Relaxed surfaces of TaS2C2TiLiZr (R3m)

Miller indices refer to the conventional cell with roughly a = 3.3 Å, c = 34.3 Å. A slab's termination, or an adsorbate's site, needn't be the most stable one. Unless it was free, the lattice is the bulk crystal's, which may come from another functional.

A (0001) slab (4 C, 2 Li, 4 S, 2 Ta, 2 Ti and 2 Zr atoms), relaxed in r2SCAN with the first 6 atoms held:
16
Lattice="3.311 0 0 0 5.7348 0 0 0 26.447" pbc="T T F"
C 0 1.912 12.141
C 1.655 4.779 12.141
Ta 1.655 0.956 13.398
Ta 0 3.823 13.398
C 0 0 14.653
C 1.655 2.867 14.653
Li 0 5.711 7.939
S 1.655 0.979 9.133
S 0 3.803 9.16
Zr 1.655 2.879 10.877
Zr 0 5.725 10.904
Ti 0 1.931 15.72
Ti 1.655 4.756 15.754
S 1.655 0.933 17.316
S 0 3.84 17.307
Li 0 1.923 18.534

A (0001) slab (2 C, 1 Li, 2 S, 1 Ta, 1 Ti and 1 Zr atoms), relaxed in r2SCAN with the first 4 atoms held:
8
Lattice="3.311 0 0 -1.6555 2.8674 0 0 0 24.7916" pbc="T T F"
C 1.655 0.956 10.486
Ta 0 0 11.742
C 0 1.912 12.997
Ti 1.655 0.956 14.081
S 0 0 7.515
Zr 0 1.912 9.147
S 0 0 15.718
Li 1.655 0.956 17.001

A (1 0 -1 10) slab (10 C, 5 Li, 10 S, 5 Ta, 5 Ti and 5 Zr atoms), relaxed in r2SCAN with the first 10 atoms held:
40
Lattice="3.311 0 0 0 14.9127 0 0 0 24.6261" pbc="T T F"
S 1.655 9.819 10.523
S 0 6.676 11.902
C 0 3.414 12.135
Ta 1.655 1.838 12.206
Ti 1.655 4.858 12.174
C 0 0.261 12.278
Li 0 9.16 12.318
Zr 1.655 13.599 12.347
S 0 11.656 12.724
S 1.655 8.514 14.103
S 0 2.934 7.384
S 0 8.043 7.782
C 0 14.703 7.839
Ti 1.655 1.242 7.933
Li 0 5.396 7.909
C 0 11.593 7.9
Zr 1.655 10.011 7.992
Ta 1.655 13.189 8.051
S 1.655 4.863 9.64
Li 1.655 7.364 9.818
C 1.655 1.61 9.969
Ti 0 3.051 9.981
Ta 0 0.02 10.097
C 1.655 13.37 10.118
Zr 0 11.779 10.23
Ta 0 3.652 14.346
C 1.655 5.211 14.28
Ti 0 6.656 14.251
C 1.655 2.083 14.528
Zr 0 0.523 14.589
Li 1.655 10.963 14.791
S 1.655 13.488 15.028
Ta 1.655 5.437 16.35
Ti 1.655 8.387 16.401
C 0 6.966 16.455
Zr 1.655 2.419 16.749
C 0 3.959 16.67
S 0 10.195 16.711
Li 0 12.937 16.73
S 0 0.564 17.33
